Relaxed surfaces of HgSnCu2Te4 (I-42m)

Miller indices refer to the conventional cell with roughly a = 6.2 Å, c = 12.3 Å. A slab's termination, or an adsorbate's site, needn't be the most stable one. Unless it was free, the lattice is the bulk crystal's, which may come from another functional.

A (001) slab with H added as an adsorbate (4 Cu, 1 H, 2 Hg, 2 Sn and 8 Te atoms), relaxed in RPBE with the first 11 atoms held:
17
Lattice="6.4185 0 0 0 6.4185 0 0 0 26.9292" pbc="T T F"
Cu 0 3.209 7.126
Te 4.624 1.543 7.253
Te 1.795 4.876 7.253
Hg 0 0 8.984
Sn 3.209 3.209 9.096
Te 1.604 1.616 10.861
Te 4.814 4.803 10.861
Cu 3.209 0 12.2
Cu 0 3.209 12.229
Te 4.813 1.593 13.569
Te 1.605 4.825 13.569
H 2.584 3.835 14.551
Sn 0.02 6.367 15.618
Hg 3.8 2.573 16.086
Te 1.656 1.463 17.596
Te 5.227 4.516 17.61
Cu 3.369 6.122 17.658

A (001) slab with H added as an adsorbate (4 Cu, 1 H, 2 Hg, 2 Sn and 8 Te atoms), relaxed in RPBE with the first 11 atoms held:
17
Lattice="6.4185 0 0 0 6.4185 0 0 0 26.9292" pbc="T T F"
Cu 0 3.209 7.126
Te 4.624 1.543 7.253
Te 1.795 4.876 7.253
Hg 0 0 8.984
Sn 3.209 3.209 9.096
Te 1.604 1.616 10.861
Te 4.814 4.803 10.861
Cu 3.209 0 12.2
Cu 0 3.209 12.229
Te 4.813 1.593 13.569
Te 1.605 4.825 13.569
Hg 3.061 3.039 15.366
Sn 6.2 6.215 15.407
Te 1.222 1.627 17.149
Cu 2.736 6.178 17.648
Te 4.485 4.408 17.685
H 2.943 4.767 18.578

A (001) slab with CO added as an adsorbate (1 C, 4 Cu, 2 Hg, 1 O, 2 Sn and 8 Te atoms), relaxed in RPBE with the first 11 atoms held:
18
Lattice="6.4185 0 0 0 6.4185 0 0 0 26.9292" pbc="T T F"
Cu 0 3.209 7.126
Te 4.624 1.543 7.253
Te 1.795 4.876 7.253
Hg 0 0 8.984
Sn 3.209 3.209 9.096
Te 1.604 1.616 10.861
Te 4.814 4.803 10.861
Cu 3.209 0 12.2
Cu 0 3.209 12.229
Te 4.813 1.593 13.569
Te 1.605 4.825 13.569
Sn 6.402 6.414 15.32
Hg 3.2 3.179 15.44
Te 1.506 1.562 17.148
Te 4.956 4.785 17.152
Cu 2.881 5.992 18.045
C 2.281 5.253 19.647
O 1.974 4.81 20.662

A (001) slab (4 Cu, 2 Hg, 2 Sn and 8 Te atoms), relaxed in RPBE with the first 11 atoms held:
16
Lattice="6.4185 0 0 0 6.4185 0 0 0 26.9292" pbc="T T F"
Cu 0 3.209 7.126
Te 4.624 1.543 7.253
Te 1.795 4.876 7.253
Hg 0 0 8.984
Sn 3.209 3.209 9.096
Te 1.604 1.616 10.861
Te 4.814 4.803 10.861
Cu 3.209 0 12.2
Cu 0 3.209 12.229
Te 4.813 1.593 13.569
Te 1.605 4.825 13.569
Sn 6.415 6.415 15.332
Hg 3.199 3.201 15.438
Te 1.412 1.668 17.173
Te 4.997 4.746 17.168
Cu 3.205 6.417 17.321
